Relaxed structures from a DFT study of the aqueous equilibrium [Ni(C6H4O2)(H2O)4] + C6H4O2²⁻ ⇌ [Ni(C6H4O2)2(H2O)2]²⁻ + 2 H2O; ligand, in any protonation state: catecholate

They can include metastable forms and fragments. Learned potentials proposed many of the starting structures.

A dissolved species (12 C, 8 H, 1 Ni and 4 O atoms, charge -2, triplet), relaxed in B3LYP-D4 in a continuum of water:
25
pbc="F F F"
Ni -0.43 0.38 0.516
O 1.464 0.839 0.211
C 2.206 0.433 1.249
C 3.602 0.562 1.298
C 4.324 0.123 2.422
C 3.652 -0.45 3.505
C 2.253 -0.587 3.472
C 1.517 -0.156 2.359
O 0.184 -0.257 2.27
H 4.119 1.013 0.446
H 5.412 0.232 2.442
H 4.209 -0.794 4.381
H 1.718 -1.034 4.316
O -1.635 1.521 -0.534
C -2.256 0.798 -1.476
C -3.136 1.348 -2.419
C -3.758 0.535 -3.382
C -3.501 -0.839 -3.406
C -2.623 -1.408 -2.468
C -1.995 -0.611 -1.499
O -1.158 -1.095 -0.573
H -3.33 2.425 -2.39
H -4.44 0.982 -4.11
H -3.981 -1.477 -4.154
H -2.418 -2.483 -2.478

A dissolved species (12 C, 10 H, 1 Ni and 5 O atoms, charge -2, triplet), relaxed in B3LYP-D4 in a continuum of water:
28
pbc="F F F"
Ni -0.021 0.031 -0.038
O -1.702 1.103 -0.341
C -1.679 2.215 0.396
C -2.762 3.105 0.483
C -2.688 4.269 1.27
C -1.52 4.554 1.982
C -0.424 3.675 1.91
C -0.476 2.509 1.131
O 0.54 1.649 1.028
H -3.672 2.874 -0.079
H -3.546 4.945 1.32
H -1.453 5.456 2.596
H 0.496 3.891 2.464
O -0.454 -1.383 -1.411
C 0.578 -2.218 -1.551
C 0.526 -3.383 -2.335
C 1.642 -4.232 -2.454
C 2.828 -3.919 -1.786
C 2.902 -2.757 -0.996
C 1.801 -1.896 -0.863
O 1.826 -0.781 -0.129
H -0.408 -3.62 -2.854
H 1.574 -5.133 -3.07
H 3.7 -4.574 -1.871
H 3.828 -2.504 -0.469
O -0.71 -1.096 1.636
H -0.416 -2.02 1.578
H -0.31 -0.759 2.454

A dissolved species (12 C, 12 H, 1 Ni and 6 O atoms, charge -2, triplet), relaxed in B3LYP-D4 in a continuum of water:
31
pbc="F F F"
Ni -0.482 0.01 -1.268
O 2.596 0.582 -1.935
C 2.982 0.579 -0.646
C 4.272 1.017 -0.294
C 4.723 1.048 1.034
C 3.863 0.633 2.053
C 2.572 0.196 1.731
C 2.091 0.147 0.403
O 0.865 -0.318 0.169
H 4.932 1.34 -1.106
H 5.735 1.394 1.26
H 4.188 0.648 3.097
H 1.89 -0.132 2.523
O -1.943 1.011 -0.348
C -2.867 0.155 0.098
C -3.949 0.539 0.905
C -4.898 -0.403 1.34
C -4.771 -1.744 0.969
C -3.694 -2.148 0.16
C -2.737 -1.224 -0.285
O -1.7 -1.555 -1.06
H -4.041 1.592 1.19
H -5.732 -0.081 1.971
H -5.504 -2.483 1.305
H -3.585 -3.197 -0.137
O 0.36 1.781 -2.06
O 0.741 -0.971 -2.715
H 1.334 1.459 -2.045
H 1.595 -0.482 -2.422
H 0.302 2.507 -1.421
H 0.861 -1.899 -2.465

A dissolved species (12 C, 12 H, 1 Ni and 6 O atoms, charge -2, triplet), relaxed in B3LYP-D4 in a continuum of water:
31
pbc="F F F"
Ni -0.221 -0.514 0.461
O -1.169 -1.035 2.139
C -0.961 -0.122 3.092
C -1.604 -0.146 4.338
C -1.345 0.84 5.307
C -0.434 1.863 5.033
C 0.222 1.905 3.79
C -0.022 0.93 2.81
O 0.578 0.919 1.616
H -2.316 -0.952 4.544
H -1.86 0.801 6.272
H -0.228 2.634 5.781
H 0.937 2.703 3.567
O 1.195 -0.296 -0.935
C 1.263 -0.366 -2.262
C 2.502 -0.144 -2.904
C 2.655 -0.194 -4.295
C 1.548 -0.473 -5.1
C 0.304 -0.699 -4.493
C 0.124 -0.656 -3.099
O -1.091 -0.888 -2.566
H 3.365 0.075 -2.266
H 3.638 -0.014 -4.741
H 1.642 -0.516 -6.189
H -0.575 -0.92 -5.107
O -0.823 -2.326 -0.487
O -1.701 0.544 -0.576
H -1.689 -2.621 -0.167
H -0.987 -1.885 -1.4
H -1.435 1.47 -0.681
H -1.51 0.083 -1.481

A dissolved species (12 C, 10 H, 1 Ni and 5 O atoms, charge -2, triplet), relaxed in B3LYP-D4 in a continuum of water:
28
pbc="F F F"
Ni 0.031 -0.014 0.015
O 0.912 -0.576 -1.712
C 0.057 -0.446 -2.729
C 0.42 -0.645 -4.07
C -0.519 -0.5 -5.108
C -1.838 -0.153 -4.81
C -2.223 0.051 -3.472
C -1.303 -0.089 -2.42
O -1.624 0.09 -1.137
H 1.456 -0.917 -4.295
H -0.21 -0.66 -6.145
H -2.575 -0.037 -5.61
H -3.255 0.324 -3.228
O -0.952 0.181 1.767
C -0.122 -0.035 2.789
C -0.493 0.133 4.133
C 0.419 -0.11 5.177
C 1.719 -0.527 4.882
C 2.112 -0.701 3.542
C 1.218 -0.465 2.485
O 1.545 -0.622 1.201
H -1.514 0.459 4.355
H 0.103 0.027 6.215
H 2.434 -0.72 5.687
H 3.128 -1.029 3.302
O 0.589 2.039 -0.131
H 0.519 2.348 -1.049
H -0.032 2.595 0.367

A dissolved species (12 C, 12 H, 1 Ni and 6 O atoms, charge -2, triplet), relaxed in B3LYP-D4 in a continuum of water:
31
pbc="F F F"
Ni -0.584 0.533 0.679
O -0.885 -1.43 0.106
C -0.218 -2.237 0.945
C -0.108 -3.62 0.743
C 0.588 -4.439 1.652
C 1.185 -3.87 2.779
C 1.088 -2.485 2.999
C 0.399 -1.647 2.105
O 0.288 -0.331 2.285
H -0.581 -4.055 -0.143
H 0.658 -5.516 1.47
H 1.729 -4.495 3.493
H 1.554 -2.031 3.88
O -1.516 1.424 -0.883
C -0.607 1.878 -1.749
C -0.95 2.569 -2.923
C 0.033 3.035 -3.816
C 1.383 2.81 -3.539
C 1.75 2.121 -2.369
C 0.787 1.648 -1.462
O 1.104 0.995 -0.343
H -2.011 2.741 -3.132
H -0.266 3.57 -4.722
H 2.157 3.167 -4.224
H 2.807 1.94 -2.142
O -0.638 2.454 1.74
O -2.721 -0.081 1.513
H -0.887 3.13 1.089
H 0.25 2.712 2.036
H -3.395 0.347 0.963
H -2.394 -0.839 0.972

A dissolved species (12 C, 14 H, 1 Ni and 7 O atoms, charge -2, triplet), relaxed in B3LYP-D4 in a continuum of water:
34
pbc="F F F"
Ni -0.094 0.508 0.445
O 0.414 2.352 1.065
C 1.736 2.518 0.976
C 2.38 3.721 1.307
C 3.777 3.856 1.204
C 4.547 2.779 0.763
C 3.923 1.564 0.424
C 2.53 1.406 0.518
O 1.904 0.271 0.205
H 1.767 4.56 1.652
H 4.251 4.805 1.471
H 5.634 2.872 0.679
H 4.519 0.714 0.076
O -0.51 -1.472 0.092
C -1.431 -2.194 -0.547
C -1.361 -3.603 -0.504
C -2.287 -4.426 -1.159
C -3.326 -3.846 -1.89
C -3.422 -2.448 -1.949
C -2.508 -1.598 -1.297
O -2.649 -0.264 -1.375
H -0.542 -4.048 0.07
H -2.189 -5.514 -1.095
H -4.06 -4.468 -2.411
H -4.232 -1.976 -2.514
O -0.455 1.015 -1.599
O -2.169 0.825 0.876
O 0.016 -0.568 2.48
H 0.949 -0.698 2.706
H -1.351 0.52 -1.652
H -2.392 1.767 0.829
H -2.506 0.41 0
H -0.2 -1.297 1.847
H -0.663 1.956 -1.695

A dissolved species (12 C, 14 H, 1 Ni and 7 O atoms, charge -2, triplet), relaxed in B3LYP-D4 in a continuum of water:
34
pbc="F F F"
Ni -0.403 -1.355 0.539
O -2.05 -0.154 0.506
C -2.24 1.151 0.577
C -3.437 1.671 1.132
C -3.694 3.041 1.222
C -2.752 3.963 0.755
C -1.561 3.485 0.195
C -1.297 2.116 0.096
O -0.08 1.745 -0.424
H -4.169 0.947 1.502
H -4.634 3.387 1.663
H -2.936 5.038 0.82
H -0.804 4.179 -0.182
O 1.353 -2.39 0.511
C 2.107 -1.943 -0.492
C 3.446 -2.336 -0.676
C 4.216 -1.836 -1.74
C 3.658 -0.928 -2.642
C 2.32 -0.523 -2.48
C 1.536 -1.015 -1.43
O 0.25 -0.657 -1.256
H 3.881 -3.045 0.036
H 5.255 -2.161 -1.854
H 4.251 -0.531 -3.471
H 1.866 0.185 -3.182
O -1.587 -2.97 0.004
O 0.712 0.179 1.693
O -1.128 -2.395 2.454
H -0.051 0.804 -0.812
H -1.003 -3.675 -0.309
H 0.719 0.936 1.069
H 1.626 -0.146 1.713
H -1.498 -2.876 1.645
H -1.872 -1.891 2.816

A dissolved species (12 C, 10 H, 1 Ni and 5 O atoms, charge -2, triplet), relaxed in B3LYP-D4 in a continuum of water:
28
pbc="F F F"
Ni 0.043 -0.02 0.005
O -0.486 1.843 -0.564
C -0.332 1.982 -1.883
C -0.734 3.127 -2.59
C -0.544 3.229 -3.98
C 0.052 2.178 -4.68
C 0.461 1.021 -3.991
C 0.282 0.898 -2.604
O 0.658 -0.178 -1.909
H -1.2 3.946 -2.033
H -0.866 4.133 -4.506
H 0.204 2.247 -5.761
H 0.93 0.192 -4.531
O 1.023 -1.661 0.652
C 0.869 -1.798 1.971
C 1.335 -2.912 2.689
C 1.155 -3.008 4.081
C 0.503 -1.984 4.771
C 0.027 -0.86 4.071
C 0.195 -0.744 2.682
O -0.238 0.304 1.977
H 1.846 -3.71 2.141
H 1.528 -3.887 4.617
H 0.359 -2.049 5.854
H -0.485 -0.052 4.604
O -1.854 -0.939 -0.318
H -2.476 -0.674 0.379
H -2.256 -0.621 -1.143

A dissolved species (12 C, 12 H, 1 Ni and 6 O atoms, charge -2, triplet), relaxed in B3LYP-D4 in a continuum of water:
31
pbc="F F F"
Ni -0.627 0.736 -0.455
O -0.446 -1.261 -0.76
C 0.424 -1.487 -1.747
C 0.761 -2.778 -2.185
C 1.683 -2.983 -3.229
C 2.282 -1.885 -3.85
C 1.959 -0.582 -3.427
C 1.042 -0.353 -2.388
O 0.715 0.87 -1.966
H 0.287 -3.633 -1.692
H 1.925 -4.001 -3.548
H 3 -2.03 -4.662
H 2.424 0.285 -3.908
O 0.687 1.022 1.115
C 0.034 0.839 2.271
C 0.681 0.83 3.516
C -0.037 0.648 4.713
C -1.421 0.47 4.668
C -2.089 0.474 3.431
C -1.393 0.654 2.222
O -1.996 0.664 1.034
H 1.766 0.973 3.538
H 0.493 0.646 5.67
H -1.991 0.327 5.591
H -3.174 0.334 3.388
O -2.219 0.953 -1.952
O -0.46 3.073 -0.181
H 0.073 3.432 -0.906
H -1.768 0.896 -2.81
H 0.193 2.68 0.445
H -2.813 0.186 -1.936

A dissolved species (12 C, 8 H, 1 Ni and 4 O atoms, charge -2, triplet), relaxed in B3LYP-D4 in a continuum of water:
25
pbc="F F F"
Ni -0.104 0.722 0.359
O -0.624 0.481 -1.525
C 0.283 1.049 -2.329
C 0.235 0.971 -3.728
C 1.214 1.6 -4.517
C 2.25 2.313 -3.908
C 2.315 2.4 -2.506
C 1.349 1.777 -1.704
O 1.357 1.823 -0.365
H -0.582 0.412 -4.196
H 1.159 1.528 -5.607
H 3.015 2.803 -4.517
H 3.124 2.955 -2.02
O -1.68 0.462 1.509
C -1.513 -0.617 2.284
C -2.494 -1.1 3.162
C -2.255 -2.239 3.95
C -1.028 -2.904 3.865
C -0.033 -2.433 2.992
C -0.254 -1.297 2.199
O 0.658 -0.795 1.357
H -3.452 -0.573 3.222
H -3.034 -2.603 4.627
H -0.838 -3.791 4.475
H 0.932 -2.945 2.919

A dissolved species (12 C, 14 H, 1 Ni and 7 O atoms, charge -2, triplet), relaxed in B3LYP-D4 in a continuum of water:
34
pbc="F F F"
Ni -0.366 0.313 -0.386
O 0.185 1.421 2.599
C 1.467 1.024 2.681
C 2.24 1.346 3.813
C 3.585 0.972 3.94
C 4.191 0.252 2.908
C 3.444 -0.085 1.771
C 2.088 0.274 1.618
O 1.432 -0.094 0.516
H 1.75 1.915 4.61
H 4.147 1.245 4.838
H 5.24 -0.051 2.979
H 3.908 -0.652 0.957
O -1.965 0.712 -1.537
C -2.334 -0.386 -2.204
C -3.429 -0.415 -3.082
C -3.786 -1.59 -3.769
C -3.043 -2.757 -3.579
C -1.941 -2.75 -2.704
C -1.566 -1.589 -2.008
O -0.527 -1.545 -1.172
H -4.005 0.505 -3.223
H -4.644 -1.583 -4.447
H -3.311 -3.677 -4.107
H -1.352 -3.661 -2.549
O -0.215 2.351 0.263
O -1.421 -0.162 1.409
O 1.293 0.798 -1.933
H -1.079 2.789 0.224
H -0.058 2.122 1.251
H -2.299 0.249 1.424
H -0.825 0.42 2.009
H 1.411 1.758 -1.995
H 1.784 0.53 -1.115

A dissolved species (12 C, 8 H, 1 Ni and 4 O atoms, charge -2, singlet), relaxed in B3LYP-D4 in a continuum of water:
25
pbc="F F F"
Ni -0.002 -0.002 0.004
O -0.09 1.758 0.662
C -1.245 2.335 0.288
C -1.612 3.645 0.616
C -2.845 4.162 0.177
C -3.707 3.37 -0.587
C -3.347 2.052 -0.923
C -2.123 1.529 -0.49
O -1.696 0.283 -0.761
H -0.93 4.256 1.215
H -3.124 5.186 0.437
H -4.665 3.772 -0.929
H -4.014 1.424 -1.521
O 1.691 -0.287 0.77
C 2.12 -1.531 0.495
C 3.347 -2.052 0.922
C 3.709 -3.368 0.582
C 2.848 -4.16 -0.182
C 1.612 -3.645 -0.616
C 1.242 -2.337 -0.283
O 0.085 -1.761 -0.653
H 4.014 -1.423 1.52
H 4.67 -3.768 0.919
H 3.129 -5.183 -0.447
H 0.93 -4.256 -1.216

A dissolved species with 12 outer waters (12 C, 36 H, 1 Ni and 18 O atoms, charge -2, triplet), relaxed in B3LYP-D4 in a continuum of water:
67
pbc="F F F"
Ni -0.492 -0.098 0.644
O -0.107 -1.751 -0.556
C 0.801 -2.537 0.042
C 1.438 -3.599 -0.616
C 2.399 -4.385 0.041
C 2.734 -4.114 1.369
C 2.102 -3.058 2.047
C 1.134 -2.269 1.408
O 0.509 -1.254 2.023
H 1.175 -3.802 -1.658
H 2.884 -5.206 -0.495
H 3.485 -4.719 1.885
H 2.351 -2.836 3.089
O -1.338 0.978 -0.896
C -0.378 1.347 -1.76
C -0.655 1.774 -3.067
C 0.385 2.135 -3.941
C 1.711 2.074 -3.509
C 2.004 1.65 -2.202
C 0.979 1.281 -1.32
O 1.209 0.874 -0.062
H -1.697 1.818 -3.395
H 0.149 2.461 -4.958
H 2.526 2.353 -4.183
H 3.039 1.597 -1.853
O -0.817 1.347 2.217
O -2.372 -0.949 1.256
H -0.775 2.299 1.974
H -0.074 1.212 2.851
H -3.114 -0.303 1.201
H -2.283 -1.22 2.195
O 3.684 1.534 2.72
H 4.548 1.531 3.157
H 3.74 0.863 1.988
O 1.995 3.147 1.105
H 2.611 2.852 1.803
H 1.695 2.288 0.694
O -2.735 3.031 0.019
H -2.102 3.49 0.603
H -2.193 2.281 -0.359
O -1.436 -1.823 3.718
H -0.628 -1.689 3.142
H -1.528 -2.782 3.81
O -3.441 -0.311 -1.797
H -3.182 -1.253 -1.668
H -2.618 0.195 -1.519
O -3.89 0.184 -4.442
H -4.853 0.208 -4.542
H -3.742 -0.002 -3.479
O 0.233 -1.495 -3.225
H 0.127 -1.581 -2.239
H 0.027 -0.563 -3.399
O -2.383 -2.863 -1.35
H -1.507 -2.487 -1.04
H -2.183 -3.292 -2.195
O -4.401 0.82 0.607
H -4.257 0.416 -0.279
H -3.915 1.672 0.552
O 3.504 -0.209 0.639
H 3.262 -1.09 0.971
H 2.635 0.179 0.312
O 1.305 0.519 3.809
H 1.155 -0.242 3.183
H 2.157 0.911 3.52
O -0.502 4.041 1.577
H -0.554 4.589 2.374
H 0.464 3.828 1.459

A dissolved species with 12 outer waters (12 C, 36 H, 1 Ni and 18 O atoms, charge -2, triplet), relaxed in B3LYP-D4 in a continuum of water:
67
pbc="F F F"
Ni -0.751 0.49 0.336
O -0.697 -1.418 -0.413
C 0.031 -2.216 0.37
C 0.318 -3.554 0.051
C 1.096 -4.351 0.906
C 1.604 -3.815 2.092
C 1.334 -2.477 2.425
C 0.558 -1.669 1.584
O 0.289 -0.381 1.864
H -0.078 -3.964 -0.883
H 1.304 -5.39 0.636
H 2.212 -4.429 2.762
H 1.73 -2.043 3.348
O -1.754 1.301 -1.269
C -0.903 1.494 -2.29
C -1.34 1.799 -3.588
C -0.418 1.999 -4.631
C 0.952 1.899 -4.376
C 1.403 1.593 -3.083
C 0.498 1.383 -2.033
O 0.896 1.065 -0.79
H -2.415 1.877 -3.772
H -0.78 2.233 -5.636
H 1.676 2.054 -5.181
H 2.473 1.508 -2.874
O -0.786 2.399 1.391
O -2.696 -0.017 1.257
H -1.377 2.992 0.868
H 0.127 2.766 1.293
H -3.279 -0.166 0.467
H -2.596 -0.89 1.667
O -2.626 1.827 3.394
H -1.895 2.233 2.881
H -2.96 1.174 2.746
O 2.623 -0.913 -0.892
H 1.974 -0.144 -0.837
H 2.189 -1.617 -0.383
O 1.912 -2.043 -3.409
H 0.997 -1.76 -3.633
H 2.127 -1.606 -2.557
O -2.322 -2.286 -2.194
H -2.433 -3.245 -2.121
H -1.661 -2.022 -1.464
O 1.47 1.181 5.374
H 1.881 0.566 6
H 0.641 0.723 5.069
O 2.383 0.996 2.729
H 2.217 1.105 3.691
H 1.599 0.462 2.404
O -0.711 -0.052 4.318
H -1.428 0.6 4.168
H -0.345 -0.203 3.401
O -3.92 -0.195 -1.19
H -3.58 -1.042 -1.55
H -3.162 0.431 -1.373
O 4.396 -0.112 1.158
H 3.829 -0.396 0.407
H 3.758 0.275 1.798
O -0.69 -1.377 -4.22
H -1.31 -1.731 -3.537
H -0.82 -0.413 -4.191
O 1.847 2.946 0.848
H 1.603 2.289 0.141
H 2.153 2.368 1.586
O -2.548 3.619 -0.318
H -3.455 3.553 0.014
H -2.362 2.738 -0.759
